Relaxed surfaces of Ca3Cs2Ba2S2H8 (I4/mmm)

Miller indices refer to the conventional cell with roughly a = 4.5 Å, c = 34.9 Å. A slab's termination, or an adsorbate's site, needn't be the most stable one. Unless it was free, the lattice is the bulk crystal's, which may come from another functional.

A (001) slab (2 Ba, 3 Ca, 2 Cs, 8 H and 2 S atoms), relaxed in r2SCAN with the first 7 atoms held:
17
Lattice="4.5544 0 0 0 4.5544 0 0 0 31.5715" pbc="T T F"
Cs 0 0 12.819
H 2.277 2.277 12.814
Ca 2.277 2.277 15.148
H 2.277 0 15.197
H 0 2.277 15.197
Ba 0 0 17.556
S 2.277 2.277 17.869
Cs 0 0 8.179
H 2.277 2.277 8.208
H 2.277 0 10.481
H 0 2.277 10.481
Ca 2.277 2.277 10.493
S 0 0 20.645
Ba 2.277 2.277 21.006
Ca 0 0 23.296
H 2.277 0 23.281
H 0 2.277 23.281

A (001) slab (2 Ba, 3 Ca, 2 Cs, 8 H and 2 S atoms), relaxed in r2SCAN:
17
Lattice="4.5544 0 0 0 4.5544 0 0 0 31.1089" pbc="T T F"
S 0 0 8.185
Ba 2.277 2.277 8.539
H 2.277 0 10.844
H 0 2.277 10.844
Ca 0 0 10.892
H 0 0 13.244
Cs 2.277 2.277 13.245
Ca 0 0 15.554
H 2.277 0 15.554
H 0 2.277 15.554
H 0 0 17.865
Cs 2.277 2.277 17.864
Ca 0 0 20.217
H 2.277 0 20.265
H 0 2.277 20.265
Ba 2.277 2.277 22.57
S 0 0 22.924

A (110) slab (8 Ba, 12 Ca, 8 Cs, 32 H and 8 S atoms), relaxed in r2SCAN:
68
Lattice="6.4408 0 0 -3.2204 17.5205 0 0 0 29.2617" pbc="T T F"
H 4.71 0 8.367
H 2.15 4.867 8.876
H -1.07 12.654 8.876
Cs 3.269 2.279 9.59
Cs 0.048 15.241 9.59
Ca 6.273 0 9.831
H 0.073 2.308 9.76
S -0.16 7.309 9.826
S 3.061 10.212 9.826
H 3.293 15.212 9.76
Ca 0.189 4.655 9.873
Ba 3.118 7.143 9.907
Ba -0.102 10.378 9.907
Ca 3.409 12.866 9.873
H 1.655 0 11.227
H 4.729 4.56 11.241
H 1.509 12.96 11.241
H 4.84 0 11.49
H 1.344 4.758 11.746
H -1.877 12.763 11.746
Ca 3.158 0 12.989
Cs -0.041 2.301 13.026
H 3.166 2.294 12.981
Ca 3.209 4.614 12.999
Ba -0.034 7.013 13.045
S 3.195 7.353 13.014
S -0.026 10.168 13.014
Ba 3.187 10.508 13.045
Ca -0.011 12.907 12.999
H -0.055 15.226 12.981
Cs 3.179 15.219 13.026
H 4.958 4.69 14.485
H 1.738 12.83 14.485
H 1.525 0 14.601
H 4.746 0 14.661
H 1.738 4.69 14.777
H -1.483 12.83 14.777
Cs 3.179 2.301 16.236
Ba 3.187 7.013 16.216
S -0.026 7.353 16.248
S 3.195 10.168 16.248
Ba -0.034 10.508 16.216
Cs -0.041 15.219 16.236
Ca 6.379 0 16.272
H -0.055 2.294 16.281
Ca -0.011 4.614 16.263
Ca 3.209 12.907 16.263
H 3.166 15.226 16.281
H 4.564 4.758 17.516
H 1.344 12.763 17.516
H 1.62 0 17.772
H 4.876 0 18.035
H 1.509 4.56 18.021
H -1.712 12.96 18.021
Ca 3.053 0 19.431
Ca 3.409 4.655 19.388
Ba -0.102 7.143 19.355
S 3.061 7.309 19.435
S -0.16 10.212 19.435
Ba 3.118 10.378 19.355
Ca 0.189 12.866 19.388
H 3.293 2.308 19.502
H 0.073 15.212 19.502
Cs 0.048 2.279 19.672
Cs 3.269 15.241 19.672
H 5.371 4.867 20.386
H 2.15 12.654 20.386
H 1.49 0 20.895

A (101) slab (12 Ba, 18 Ca, 12 Cs, 48 H and 12 S atoms), relaxed in r2SCAN with the first 36 atoms held:
102
Lattice="9.1087 0 0 -2.2772 17.6679 0 0 0 29.9291" pbc="T T F"
Cs 0 14.492 12.706
Cs 4.554 14.492 12.706
H 2.277 16.787 13.005
H 6.832 16.787 13.005
Cs 2.277 1.414 13.303
Cs 6.832 1.414 13.303
H 0 3.773 13.609
H 4.554 3.773 13.609
Ba 2.277 6.112 13.913
Ba 6.832 6.112 13.913
S 2.277 9.191 14.314
S 6.832 9.191 14.314
H 0 11.841 14.658
H 4.554 11.841 14.658
Ca 2.277 11.889 14.664
Ca 6.832 11.889 14.664
H 2.277 14.204 14.965
H 6.832 14.204 14.965
H 0 16.494 15.263
Ca 2.277 16.494 15.263
H 4.554 16.494 15.263
Ca 6.832 16.494 15.263
H 0 1.116 15.56
H 4.554 1.116 15.56
Ca 0 3.431 15.861
Ca 4.554 3.431 15.861
H 2.277 3.479 15.868
H 6.832 3.479 15.868
S 0 6.129 16.212
S 4.554 6.129 16.212
Ba 0 9.208 16.612
Ba 4.554 9.208 16.612
H 2.277 11.547 16.916
H 6.832 11.547 16.916
Cs 0 13.905 17.223
Cs 4.554 13.905 17.223
Cs 0 15.336 8.161
H -2.094 17.57 8.481
H 2.094 17.57 8.481
Cs 6.831 1.84 8.633
Cs 2.277 2.064 8.72
H 0.009 4.779 9.064
H 4.545 4.77 9.059
Ba 2.275 6.738 9.687
Ba 6.835 6.732 9.682
S 2.265 9.696 9.894
S 6.843 9.693 9.892
H 0 12.653 10.074
Ca 2.298 12.359 10.202
Ca 6.811 12.356 10.201
H 2.22 14.726 10.311
H 6.889 14.725 10.311
H 4.555 12.388 10.519
Ca 2.311 17.044 10.665
Ca 6.797 17.044 10.665
H 0 17.087 10.729
H 4.554 17.236 10.795
H -0.005 1.748 10.938
H 4.559 1.747 10.938
Ca -0.008 4.026 11.303
Ca 4.562 4.026 11.301
H 2.277 4.162 11.257
H 6.832 4.174 11.254
S 0 6.721 11.75
S 4.555 6.72 11.742
Ba -0.001 9.849 12.084
Ba 4.555 9.853 12.061
H 2.176 12.149 12.412
H 6.933 12.147 12.411
H 2.311 16.167 17.553
H 6.797 16.169 17.553
Cs 2.276 0.863 17.867
Cs 6.832 0.872 17.865
H 4.555 3.14 18.11
H -0.001 3.152 18.114
Ba 2.279 5.43 18.472
Ba 6.83 5.431 18.472
S 2.275 8.598 18.768
S 6.833 8.599 18.768
H 0 11.066 19.14
H 4.554 11.216 19.217
Ca 2.247 11.3 19.248
Ca 6.862 11.3 19.248
H 2.382 13.638 19.675
H 6.727 13.64 19.674
H 0 15.87 19.81
Ca 2.26 15.975 19.757
Ca 6.848 15.979 19.758
H -0.01 0.549 20.135
H 4.564 0.541 20.134
H 2.274 2.903 20.063
H 6.835 2.909 20.058
H 4.554 15.748 20.123
Ca -0.001 2.942 20.343
Ca 4.555 2.929 20.34
S 0.001 5.618 20.642
S 4.555 5.59 20.637
Ba 4.554 8.548 20.825
Ba 0 8.556 20.822
H 2.505 10.504 21.434
H 6.605 10.505 21.434
Cs 4.555 12.9 21.85
